Relaxed crystal structures

CeCuNTe (P4/nmm), relaxed in r2SCAN:
{"group": "P4/nmm", "origin": 2, "cell": {"a": 4.052, "c": 9.424}, "sites": [["Ce", "2c", 0.25, 0.25, 0.3847], ["Cu", "2a", 0.75, 0.25, 0], ["N", "2b", 0.75, 0.25, 0.5], ["Te", "2c", 0.25, 0.25, 0.8211]]}

TlCuTe (Pnma), relaxed in r2SCAN:
{"group": "Pnma", "cell": {"a": 9.981, "b": 4.431, "c": 7.488}, "sites": [["Tl", "4c", -0.0081, 0.25, 0.7224], ["Cu", "4c", 0.2415, 0.25, 0.0762], ["Te", "4c", 0.7814, 0.25, 0.0881]]}

TlCu3Te2 (C2/m), relaxed in r2SCAN:
{"group": "C2/m", "cell": {"a": 15.952, "b": 4.171, "c": 8.852, "beta": 110.36}, "sites": [["Tl", "4i", 0.3648, 0, 0.4448], ["Cu", "4i", 0.5582, 0, 0.9216], ["Cu", "4i", 0.0796, 0, 0.1003], ["Cu", "4i", 0.1937, 0, 0.9699], ["Te", "4i", 0.025, 0, 0.7348], ["Te", "4i", 0.6974, 0, 0.187]]}

KCuTe2 (Cccm), relaxed in r2SCAN:
{"group": "Cccm", "cell": {"a": 6.618, "b": 10.65, "c": 6.656}, "sites": [["K", "4f", 0.25, 0.75, 0], ["Cu", "4a", 0, 0, 0.25], ["Te", "8l", 0.2504, 0.1128, 0]]}

Ba4N2Te (P2/m), relaxed in r2SCAN:
{"group": "P2/m", "cell": {"a": 6.629, "b": 4.358, "c": 8.762, "beta": 108.78}, "sites": [["Ba", "2m", 0.7488, 0, 0.1822], ["Ba", "2n", 0.247, 0.5, 0.1749], ["N", "1a", 0, 0, 0], ["N", "1e", 0.5, 0.5, 0], ["Te", "1f", 0, 0.5, 0.5]]}
